Relaxed structures: amorphous Co75B20Cr5

A learned potential made each cell by melting and quenching, and DFT then relaxed it at 0 K.

A cell of the glass, with its volume free (B20Co74Cr5), relaxed in r2SCAN:
99
Lattice="9.921 0 0 0 9.921 0 0 0 9.921" pbc="T T T"
Co 4.099 3.002 0.021
Co 3.57 0.459 0.068
Co 6.59 2.915 0.104
Co 0.753 8.132 0.079
B 2.301 3.869 0.205
Co 7.004 0.413 0.518
Co 8.881 6.352 0.721
Co 9.163 1.915 0.849
Co 1.245 0.42 0.949
B 2.527 8.79 0.92
Co 5.519 6.298 1.015
Co 1.492 6.123 1.061
Co 7.164 8.033 1.291
Co 0.724 3.778 1.365
Co 8.148 4.152 1.538
Co 5.013 9.101 1.613
Co 5.059 1.561 1.692
Co 3.536 7.229 1.734
Co 9.008 9.609 1.66
Co 2.621 2.227 1.778
Co 5.769 4.069 1.926
Co 3.359 4.608 1.956
Co 7.285 1.851 2.378
Co 1.017 8.201 2.397
Co 2.968 9.8 2.615
Co 7.345 6.005 2.715
B 5.765 7.464 2.687
Co 9.889 5.51 2.761
Co 0.808 0.871 3.092
Co 9.401 2.952 3.153
Co 6.653 9.559 3.215
Co 4.329 3.132 3.483
Co 4.944 5.7 3.543
Co 2.479 6.192 3.492
Co 8.7 8.213 3.497
Co 1.801 3.741 3.665
B 2.638 1.749 3.796
Co 7.199 3.664 3.888
Co 4.313 8.145 3.919
Co 4.699 0.846 4.031
B 2.211 8.344 3.957
Co 8.619 0.884 4.094
B 8.669 6.278 4.242
Co 0.666 6.997 4.526
Co 6.625 7.452 4.541
Co 9.596 4.54 4.944
Co 6.602 1.712 5.13
Co 0.728 2.035 5.072
Cr 2.706 0.082 5.198
Co 0.37 9.291 5.176
Co 7.233 5.417 5.348
B 8.617 2.765 5.356
Co 5.319 4.031 5.404
Co 3.121 4.972 5.373
Co 3.246 2.518 5.617
Co 2.782 7.556 5.731
Cr 7.53 9.322 5.708
B 1.543 3.741 5.798
Co 5.173 8.887 5.943
Co 4.957 6.343 5.987
Co 8.884 7.326 5.981
B 4.495 0.906 6.133
Co 8.911 1.136 6.631
B 5.22 2.48 6.604
Cr 0.939 5.805 6.647
Co 7.176 3.263 6.964
Co 9.905 3.365 7.02
Cr 1.475 1.11 7.134
B 6.36 5.223 7.139
B 9.434 9.049 7.058
Co 8.551 5.227 7.229
Co 6.87 7.242 7.204
Co 6.062 0.816 7.419
B 4.256 7.743 7.357
Co 3.089 6.07 7.532
Co 1.327 8.345 7.457
Co 3.494 9.551 7.546
Co 2.444 3.735 7.707
Co 4.832 4.162 7.823
Co 3.878 1.841 7.96
Co 7.778 9.18 8.224
Co 9.27 7.129 8.349
B 9.745 2.085 8.495
Co 5.191 6.467 8.589
Co 7.828 1.633 8.657
B 1.465 6.718 8.769
Co 9.84 0.163 8.881
Co 0.874 4.878 9.007
B 1.957 9.603 8.997
Co 7.103 5.268 9.132
Cr 5.469 8.839 9.07
Co 8.835 3.779 9.232
B 7.327 7.361 9.246
Co 3.134 7.84 9.231
B 5.359 1.296 9.385
Co 1.631 2.158 9.39
Co 3.408 5.421 9.69
B 5.28 4.623 9.829
B 8.662 8.428 9.899

A cell of the glass, with its volume free (B20Co76Cr5), relaxed in r2SCAN:
101
Lattice="10.0114 0 0 0 10.0114 0 0 0 10.0114" pbc="T T T"
Co 1.729 2.701 0.012
Co 5.692 1.229 0.099
Co 1.109 8.9 0.125
B 8.169 4.467 0.236
Co 6.802 8.833 0.161
Co 6.304 3.519 0.289
B 8.839 9.368 0.493
Co 6.879 6.007 0.565
Co 3.976 8.972 0.587
Co 2.674 4.782 0.761
Co 0.999 6.763 1.035
Co 9.459 3.239 1.17
Co 7.765 1.076 1.289
Co 3.983 2.754 1.435
B 4.213 0.694 1.54
Co 2.126 0.603 1.588
B 0.787 4.755 1.633
Co 8.979 5.719 1.647
Co 3.359 6.901 1.627
Co 5.578 7.427 1.822
B 0.427 1.725 1.866
Co 5.139 4.82 2.137
Cr 8.16 8.11 2.196
Co 5.925 9.825 2.185
Co 9.742 9.953 2.219
Co 1.787 3.117 2.349
Co 7.441 3.976 2.314
Co 1.53 8.455 2.605
Co 5.897 2.183 2.879
Co 2.073 5.608 2.97
Co 3.837 8.883 2.982
Co 8.717 2.138 3.218
Co 3.581 1.37 3.309
Co 9.871 4.293 3.387
Co 7.177 6.062 3.398
Co 0.024 6.811 3.586
Co 7.725 0.009 3.832
Co 1.017 1.394 3.808
Cr 3.599 3.834 3.852
Co 4.484 6.303 3.916
Co 6.125 8.107 3.948
B 1.48 3.3 4.359
B 8.09 3.836 4.368
Co 6.063 4.182 4.414
Co 5.285 0.192 4.597
Co 0.111 9.052 4.551
Co 2.273 7.432 4.705
B 9.318 0.981 4.768
Co 8.18 7.802 4.879
B 4.213 8.359 4.903
Cr 2.579 9.822 4.889
B 2.592 1.929 4.968
Co 1.349 5.179 5.108
Cr 7.184 2.013 5.176
Co 8.812 5.539 5.233
Co 9.738 3.016 5.446
Co 4.619 2.293 5.475
B 0.317 6.928 5.785
B 4.107 6.933 5.865
Co 6.444 5.978 6.034
Co 4.066 4.946 6.083
Co 0.904 1.076 6.195
Co 2.279 3.276 6.294
B 5.726 3.756 6.334
Co 5.829 8.207 6.298
Co 8.521 0.028 6.382
Co 7.756 3.896 6.627
Co 6.092 0.461 6.723
Co 0.899 8.683 6.72
Co 2.222 6.47 6.854
Co 3.318 8.587 6.883
Co 3.556 0.944 7.093
B 8.032 1.916 7.136
Co 0.127 5.017 7.107
Co 8.649 7.391 7.068
B 4.123 3.222 7.266
B 7.267 8.904 7.716
Co 4.498 6.645 7.807
B 9.468 1.117 7.88
Co 6.033 2.397 7.863
Co 0.518 2.857 7.952
Co 5.83 4.75 8.106
B 2.585 2.486 8.178
Co 2.532 4.728 8.334
Co 1.471 0.564 8.377
Co 8.153 5.38 8.399
Co 0.616 6.96 8.442
Co 6.652 7.153 8.447
Co 5.086 9.234 8.467
Co 9.387 9.15 8.521
Co 7.547 0.633 8.739
B 2.975 9.263 8.804
Co 8.328 2.917 8.963
Co 4.186 3.308 9.255
Co 2.802 7.236 9.269
Co 3.45 1.055 9.569
Cr 0.26 4.827 9.581
B 5.119 7.551 9.774
Co 4.634 5.588 9.943
Co 8.826 7.295 9.875
Co 9.837 1.123 9.983

A cell of the glass, with its volume free (B20Co76Cr5), relaxed in r2SCAN:
101
Lattice="9.9949 0 0 0 9.9949 0 0 0 9.9949" pbc="T T T"
Co 5.791 2.563 0.207
Co 9.605 4.184 0.273
Co 1.477 2.48 0.375
Cr 7.959 5.849 0.374
Co 2.324 6.77 0.359
Co 0.84 8.582 0.389
Co 5.627 5.127 0.581
Co 8.489 2.047 0.671
B 4.825 9.471 1.049
Co 6.735 8.571 1.196
B 3.662 5.436 1.302
Co 4.607 7.29 1.347
Co 3.84 1.318 1.402
Co 0.27 6.418 1.358
Co 6.436 0.777 1.612
Co 1.783 4.534 1.606
Co 1.018 0.627 1.695
Co 2.801 8.887 1.699
Co 7.261 3.784 1.831
B 6.48 6.6 1.75
Co 8.836 9.866 1.815
Co 4.387 3.653 2.104
B 9.002 4.958 2.188
Co 9.874 3.1 2.347
Co 8.487 7.564 2.397
B 5.585 2.206 2.614
Co 2.372 6.631 2.773
Co 2.032 2.441 2.859
Co 7.866 1.832 3.045
Co 4.918 5.746 3.138
Co 0.555 8.465 3.057
Co 4.766 9.691 3.053
B 4.05 7.762 3.21
Co 7.481 5.715 3.34
Co 6.19 7.799 3.435
Co 2.382 0.133 3.654
Co 2.905 4.499 3.689
Co 0.307 5.569 3.65
Co 3.956 2.152 4.036
Co 6.099 3.708 3.993
Cr 0.015 1.157 4.102
Co 8.482 3.773 4.132
B 2.621 8.121 4.158
Cr 8.052 9.529 4.319
Co 6.092 1.236 4.355
Co 0.734 3.476 4.652
B 1.09 7.302 4.65
B 6.073 6.235 4.796
Co 8.888 7.097 4.866
B 5.893 9.221 4.854
Co 4.462 7.45 5.149
B 7.929 1.662 5.183
Co 4.155 0.064 5.356
Co 4.709 4.752 5.428
Co 0.44 9.142 5.429
Co 2.447 5.972 5.47
Co 2.181 1.268 5.62
Co 2.679 3.51 5.707
Co 7.36 5.177 5.829
Co 6.821 7.827 5.898
Co 2.531 8.554 6.123
B 9.269 5.342 6.228
Co 6.67 2.958 6.29
Co 8.979 3.155 6.325
B 8.586 8.709 6.346
Co 4.492 2.307 6.39
Cr 6.41 0.45 6.589
B 0.832 2.409 6.589
Co 0.541 6.872 6.566
Co 9.033 0.768 6.703
Co 0.926 4.497 7.029
B 3.593 6.821 7.022
Co 5.599 6.162 7.109
Co 4.905 8.469 7.325
Co 1.294 0.445 7.517
Co 3.531 4.594 7.494
Co 8.223 6.857 7.574
Co 3.74 0.444 7.68
B 2.074 6.106 7.754
Co 9.915 8.654 7.915
Co 2.445 2.509 8.031
Co 8.322 4.545 8.099
B 5.478 1.861 8.152
Co 5.799 4.037 8.241
Co 7.618 9.206 8.155
Co 2.163 8.08 8.311
Co 7.546 1.972 8.46
Co 9.977 2.601 8.493
Co 0.203 6.397 8.923
Co 4.061 6.133 9.06
Co 1.702 4.595 9.225
Cr 6.226 7.303 9.241
Co 5.727 0.209 9.295
B 4.036 1.683 9.322
Co 9.638 0.45 9.414
Co 3.97 8.599 9.511
Co 2.336 0.362 9.642
B 7.402 3.784 9.755
Co 3.662 3.644 9.916
B 7.659 0.179 9.993
Co 8.654 8.156 9.975
